Relaxed surfaces of InAl2Sb3 (Cc)

Miller indices refer to the conventional cell with roughly a = 7.7 Å, b = 13.3 Å, c = 7.7 Å, beta = 109.3°. A slab's termination, or an adsorbate's site, needn't be the most stable one. Unless it was free, the lattice is the bulk crystal's, which may come from another functional.

A (010) slab (8 Al, 4 In and 12 Sb atoms), relaxed in r2SCAN+rVV10:
24
Lattice="7.6747 0 0 2.5381 7.2427 0 0 0 25.456" pbc="T T F"
Sb 1.113 0.914 6.914
Sb 6.33 4.362 6.963
Al 8.648 3.402 7.766
In 6.079 7.039 7.752
Al 0.107 0.082 9.252
Al 5.226 3.694 9.307
Sb 2.702 4.637 9.322
Sb 5.286 1.018 9.57
Sb 1.398 0.872 11.469
In 1.353 3.68 11.639
Sb 6.366 4.627 11.564
Al 3.93 0.063 11.685
In 0.084 0.059 13.817
Al 5.199 3.684 13.771
Sb 5.097 1.006 13.893
Sb 2.667 4.493 13.987
Sb 6.555 4.639 15.886
Al 3.957 0.073 16.149
Sb 1.433 1.016 16.134
Al 1.376 3.703 16.205
In 4.81 3.418 17.704
Al 9.917 7.023 17.69
Sb 5.061 0.741 18.493
Sb 2.382 4.536 18.542

A (13-3) slab (20 Al, 10 In and 30 Sb atoms), relaxed in r2SCAN+rVV10 with the first 12 atoms held:
60
Lattice="13.2967 0 0 -4.4398 12.552 0 0 0 23.4143" pbc="T T F"
Sb 5.005 11.679 11.602
Al 2.779 3.885 11.686
Al 7.237 3.918 11.705
In 11.677 3.937 11.718
Sb 4.998 5.347 11.711
Sb 9.36 5.539 11.685
Sb 0.687 5.559 11.712
In -1.653 10.171 11.689
Al 2.795 10.186 11.7
Al 7.247 10.217 11.726
Sb -3.927 11.834 11.698
Sb 0.664 11.766 11.812
Sb 5.019 5.532 6.931
Sb 0.548 11.846 6.949
Sb 9.326 5.764 7.029
Sb 4.866 12.018 7.011
Sb 0.701 5.753 7.054
Sb -3.698 12.011 7.052
Al 2.816 4.369 7.808
Al 7.225 4.377 7.816
In 11.654 4.386 7.777
Al -1.603 10.591 7.824
Al 2.737 10.665 7.807
In 7.228 10.705 7.771
Al 0.592 0.719 9.411
In 5.028 0.731 9.411
Al 9.425 0.695 9.395
Al 0.613 7.006 9.423
In 5 6.98 9.389
Al 9.422 6.993 9.408
Sb -1.635 8.482 9.406
Sb 11.652 2.176 9.485
Sb 2.71 2.354 9.501
Sb 7.333 2.368 9.523
Sb 2.717 8.653 9.51
Sb 7.303 8.597 9.597
Sb 2.795 2.222 13.804
Sb 7.169 2.368 13.888
Sb -1.645 8.443 13.912
Sb 2.73 8.628 13.893
Sb 7.321 8.653 13.902
Al 0.588 0.717 13.99
In 9.434 0.67 14.006
Al 5.033 0.754 14.01
Sb 11.74 2.307 14.024
Al 0.592 7.002 13.99
In 5.036 6.982 14.049
Al 9.425 6.984 13.966
Al 7.237 4.369 15.603
Al 11.656 4.434 15.558
In -1.623 10.645 15.628
Al 2.809 10.649 15.589
Al 7.221 10.655 15.61
In 2.816 4.317 15.663
Sb 9.432 5.661 16.294
Sb 0.507 5.752 16.357
Sb -3.946 12.029 16.364
Sb 0.697 12.041 16.372
Sb 5.006 11.8 16.482
Sb 5.127 5.628 16.562

A (101) slab (20 Al, 10 In and 30 Sb atoms), relaxed in r2SCAN+rVV10 with the first 12 atoms held:
60
Lattice="12.5203 0 0 0 13.3078 0 0 0 23.4036" pbc="T T F"
Sb 4.741 1.096 11.61
Sb 11.001 5.558 11.61
Al 6.261 3.287 11.704
Al 0 3.367 11.704
In 6.259 7.792 11.7
Al 12.516 7.757 11.703
Sb 10.885 9.871 11.705
Sb 4.625 10.091 11.705
In -0.001 12.169 11.7
Al 6.256 12.204 11.703
Sb 10.97 1.21 11.794
Sb 4.71 5.444 11.794
Sb 10.854 1.087 6.913
Sb 4.593 5.567 6.913
Sb 4.45 1.255 7.031
Sb 10.711 5.399 7.031
Sb 4.423 9.834 7.048
Sb 10.684 10.128 7.048
Al 12.053 3.254 7.807
Al 5.793 3.4 7.807
Al 5.827 7.724 7.804
In 12.021 7.772 7.761
In 5.761 12.19 7.761
Al 12.088 12.238 7.804
Al 3.183 1.118 9.394
In 9.457 1.134 9.397
In 3.197 5.52 9.397
Al 9.443 5.535 9.394
Sb 7.929 7.754 9.401
Al 3.185 9.995 9.419
Al 9.445 9.966 9.419
Sb 1.668 12.208 9.401
Sb 1.538 3.229 9.519
Sb 7.798 3.425 9.519
Sb 1.612 7.848 9.58
Sb 7.872 12.114 9.58
Sb 1.65 7.752 13.813
Sb 7.91 12.21 13.813
Sb 7.8 3.217 13.89
Sb 1.54 3.437 13.89
Al 9.435 1.098 13.997
In 3.211 1.154 14.019
In 9.471 5.5 14.019
Al 3.175 5.556 13.997
Sb 7.892 7.847 14.013
Al 3.184 9.938 13.989
Al 9.444 10.023 13.989
Sb 1.632 12.114 14.013
Al 5.795 3.334 15.601
Al 12.056 3.32 15.601
Al 5.773 7.744 15.562
Al 12.033 12.218 15.562
In 12.087 7.757 15.684
In 5.827 12.205 15.684
Sb 10.78 1.111 16.315
Sb 4.52 5.542 16.315
Sb 4.425 9.862 16.362
Sb 10.685 10.1 16.362
Sb 4.532 1.23 16.552
Sb 10.792 5.424 16.552

A (33-1) slab (20 Al, 10 In and 30 Sb atoms), relaxed in r2SCAN+rVV10 with the first 12 atoms held:
60
Lattice="7.6811 0 0 -0.0302 21.7281 0 0 0 23.3961" pbc="T T F"
Sb 6.018 4.585 11.602
Sb 0.891 8.085 11.623
Al 0.977 0.023 11.708
Al 3.522 3.644 11.702
Al 6.046 7.262 11.688
In 0.929 10.887 11.694
Sb 3.622 11.706 11.724
In 3.535 14.509 11.724
Sb 6.194 15.449 11.712
Al 6.1 18.126 11.728
Sb 3.472 0.975 11.781
Sb 0.909 19.082 11.794
Sb 3.589 0.68 6.884
Sb 0.978 18.984 6.922
Sb 6.38 4.324 6.995
Sb 1.259 8.161 7.054
Sb 3.667 11.701 7.101
Sb 6.19 15.308 7.074
In 3.866 3.328 7.747
In 6.499 7.005 7.79
Al 3.903 14.224 7.849
Al 6.44 17.843 7.793
Al 1.255 21.474 7.771
Al 1.363 10.673 7.871
In 4.767 0.061 9.409
Al 7.355 3.694 9.415
Al 2.213 7.308 9.411
Al 4.747 10.901 9.417
Sb 7.253 11.851 9.403
Al 7.268 14.529 9.402
Sb 2.126 15.346 9.414
In 2.137 18.161 9.395
Sb 7.443 1.004 9.525
Sb 4.838 18.975 9.531
Sb 2.186 4.62 9.586
Sb 4.722 8.227 9.577
Sb 7.285 0.877 13.83
Sb 4.681 19.09 13.806
Sb 2.33 4.5 13.937
Sb 4.889 8.232 13.902
Al 4.753 0.051 13.978
In 7.299 3.693 13.992
In 2.213 7.315 14.023
Al 4.783 10.907 14.005
Sb 7.277 11.87 13.982
Al 7.292 14.544 14.009
Sb 2.127 15.483 13.99
Al 2.168 18.173 14.021
Al 3.828 14.189 15.525
Al 4.015 3.4 15.632
Al 6.471 7.054 15.648
Al 1.282 10.626 15.573
In 6.401 17.845 15.631
In 1.375 21.5 15.661
Sb 3.603 11.666 16.283
Sb 3.883 0.866 16.386
Sb 6.14 15.154 16.352
Sb 1.217 18.821 16.449
Sb 6.229 4.556 16.492
Sb 1.045 8.156 16.481
